Relaxed structures from a DFT study of the aqueous cleavage of the Si-Si bond of SiH2(OH)-Si(SiH3)3 (a cluster model of silicon) by HF2⁻; 3 further explicit waters

They can include metastable forms and fragments. Learned potentials proposed many of the starting structures.

The reactants' complex (2 F, 19 H, 4 O and 5 Si atoms, charge -1, singlet), relaxed in B3LYP-D4 in a continuum of water:
30
pbc="F F F"
O 0.352 -0.212 -1.365
Si 0.061 1.406 -1.12
Si -0.563 1.8 1.108
Si 0.799 0.486 2.492
Si -0.252 4.065 1.629
Si -2.818 1.246 1.43
F 0.002 -4.344 -1.03
F 1.988 -3.77 -2.011
O 1.158 -1.703 -3.638
O -1.171 -2.065 -0.284
O 2.682 -1.604 -0.453
H -0.274 -0.891 -0.968
H 1.33 2.103 -1.446
H -0.992 1.899 -2.051
H 0.554 0.811 3.923
H 2.233 0.739 2.193
H 0.52 -0.958 2.284
H -0.695 4.343 3.021
H 1.184 4.433 1.509
H -1.037 4.927 0.706
H -3.685 2.15 0.627
H -3.087 -0.154 1.014
H -3.192 1.392 2.862
H 0.966 -4.084 -1.507
H 0.867 -1.093 -2.928
H 1.487 -2.481 -3.141
H -0.793 -2.934 -0.564
H -2.087 -2.063 -0.599
H 2.525 -2.417 -0.979
H 1.936 -1.027 -0.711

The products' complex (2 F, 19 H, 4 O and 5 Si atoms, charge -1, singlet), relaxed in B3LYP-D4 in a continuum of water:
30
pbc="F F F"
O -2.441 -0.198 -0.627
Si -2.736 1.468 -0.528
Si 0.882 -0.083 1.184
Si 3.172 0.314 1.497
Si -0.317 0.757 3.015
Si 0.51 -2.391 1.025
F -1.711 1.687 -1.943
F -3.766 1.243 0.867
O 1.773 -0.609 -2.456
O 0.951 2.082 -2.486
O -0.799 -1.528 -2.322
H -0.913 -2.467 -2.115
H -1.813 2.314 0.271
H -3.878 2.039 -1.289
H 3.447 1.77 1.635
H 3.965 -0.204 0.351
H 3.641 -0.366 2.734
H -1.741 0.334 2.966
H 0.277 0.235 4.275
H -0.265 2.242 3.057
H -0.931 -2.694 0.821
H 1.285 -2.996 -0.089
H 0.942 -3.039 2.293
H 2.103 -0.887 -3.324
H 0.006 1.968 -2.258
H -2.858 -0.714 0.077
H 1.304 1.164 -2.487
H 0.442 0.599 -0.055
H 0.862 -0.992 -2.396
H -1.393 -1.047 -1.691

An intermediate (2 F, 19 H, 4 O and 5 Si atoms, charge -1, singlet), relaxed in B3LYP-D4 in a continuum of water:
30
pbc="F F F"
O -2.093 -0.324 1.353
Si -1.734 -0.286 -0.439
Si 0.537 -0.922 -0.183
Si 0.568 -3.263 -0.329
Si 2.05 -0.229 -1.833
Si 1.566 -0.422 1.864
F -1.458 -0.198 -2.251
F -2.152 -2.25 2.73
O 0.322 2.994 -0.088
O -0.489 2.284 -2.655
O -1.048 2.118 2.152
H -1.727 0.471 1.804
H -2.181 1.128 -0.51
H -2.689 -1.401 -0.665
H 0.006 -3.718 -1.631
H 1.95 -3.81 -0.224
H -0.244 -3.891 0.749
H 2.329 1.231 -1.753
H 1.566 -0.53 -3.206
H 3.353 -0.931 -1.654
H 1.92 1.02 1.967
H 0.71 -0.766 3.031
H 2.835 -1.193 1.997
H -2.103 -1.385 2.113
H 1.246 2.704 -0.042
H 0.021 2.729 -0.991
H -0.889 1.385 -2.597
H -1.212 2.861 -2.944
H -0.411 2.172 2.88
H -0.551 2.422 1.353

An intermediate (2 F, 19 H, 4 O and 5 Si atoms, charge -1, singlet), relaxed in B3LYP-D4 in a continuum of water:
30
pbc="F F F"
O -1.264 1.511 -1.625
Si -0.587 2.9 -1.115
Si 0.748 -1.092 1.116
Si 2.038 -1.843 2.933
Si -0.035 0.821 2.234
Si 2.562 -0.101 -0.005
F -0.349 3.873 -2.402
F -1.262 -2.549 -2.761
O -1.921 -2.279 -0.496
O 0.03 -0.202 -3.117
O -3.254 0.05 -0.404
H -0.751 0.847 -2.188
H 0.753 2.719 -0.528
H -1.55 3.596 -0.247
H 1.187 -2.329 4.065
H 2.978 -0.86 3.565
H 2.903 -3.009 2.57
H -0.947 1.664 1.401
H 0.985 1.784 2.761
H -0.867 0.454 3.425
H 3.249 1.044 0.674
H 2.21 0.43 -1.361
H 3.647 -1.099 -0.272
H -1.566 -2.439 -1.744
H -2.468 -1.444 -0.437
H -1.088 -2.056 0.015
H 0.917 -0.297 -2.734
H -0.391 -1.088 -3.025
H -3.333 0.354 0.513
H -2.573 0.638 -0.809
